Relaxed crystal structures

SrSi (Cmcm), relaxed in PBE:
{"group": "Cmcm", "cell": {"a": 4.816, "b": 11.383, "c": 4.047}, "sites": [["Sr", "4c", 0, 0.1393, 0.25], ["Si", "4c", 0, 0.4361, 0.25]]}

SrSi2 (P4332), relaxed in PBE:
{"group": "P4_332", "cell": {"a": 6.562}, "sites": [["Sr", "4a", 0.125, 0.125, 0.125], ["Si", "8c", 0.4224, 0.4224, 0.4224]]}

Sr2Si (Pnma), relaxed in PBE:
{"group": "Pnma", "cell": {"a": 8.122, "b": 5.146, "c": 9.609}, "sites": [["Sr", "4c", 0.5183, 0.25, 0.6732], ["Sr", "4c", 0.6503, 0.25, 0.0779], ["Si", "4c", 0.2521, 0.25, 0.1022]]}

Sr2Si (P-62m), relaxed in PBE:
{"group": "P-62m", "cell": {"a": 8.39, "c": 4.959}, "sites": [["Sr", "3f", 0.2587, 0, 0], ["Sr", "3g", 0.5853, 0, 0.5], ["Si", "2c", "1/3", "2/3", 0], ["Si", "1b", 0, 0, 0.5]]}

Sr5Si3 (I4/mcm), relaxed in PBE:
{"group": "I4/mcm", "cell": {"a": 8.068, "c": 15.87}, "sites": [["Sr", "4c", 0, 0, 0], ["Sr", "16l", 0.1798, 0.6798, 0.1412], ["Si", "4a", 0, 0, 0.25], ["Si", "8h", 0.3923, 0.8923, 0]]}

Sr3Si5 (P-62m), relaxed in PBE:
{"group": "P-62m", "cell": {"a": 7.197, "c": 4.546}, "sites": [["Sr", "3f", 0.3295, 0, 0], ["Si", "3g", 0.6633, 0, 0.5], ["Si", "2d", "1/3", "2/3", 0.5]]}

Sr2Si (P4/nmm), relaxed in PBE:
{"group": "P4/nmm", "origin": 2, "cell": {"a": 5.118, "c": 8.015}, "sites": [["Sr", "2a", 0.75, 0.25, 0], ["Sr", "2c", 0.25, 0.25, 0.6224], ["Si", "2c", 0.25, 0.25, 0.2381]]}

SrSi2 (I41/amd), relaxed in PBE:
{"group": "I4_1/amd", "origin": 1, "cell": {"a": 4.465, "c": 13.821}, "sites": [["Sr", "4a", 0, 0, 0], ["Si", "8e", 0, 0, 0.4154]]}

SrSi2 (P-3m1), relaxed in PBE:
{"group": "P-3m1", "cell": {"a": 3.989, "c": 5.138}, "sites": [["Sr", "1a", 0, 0, 0], ["Si", "2d", "1/3", "2/3", 0.4234]]}
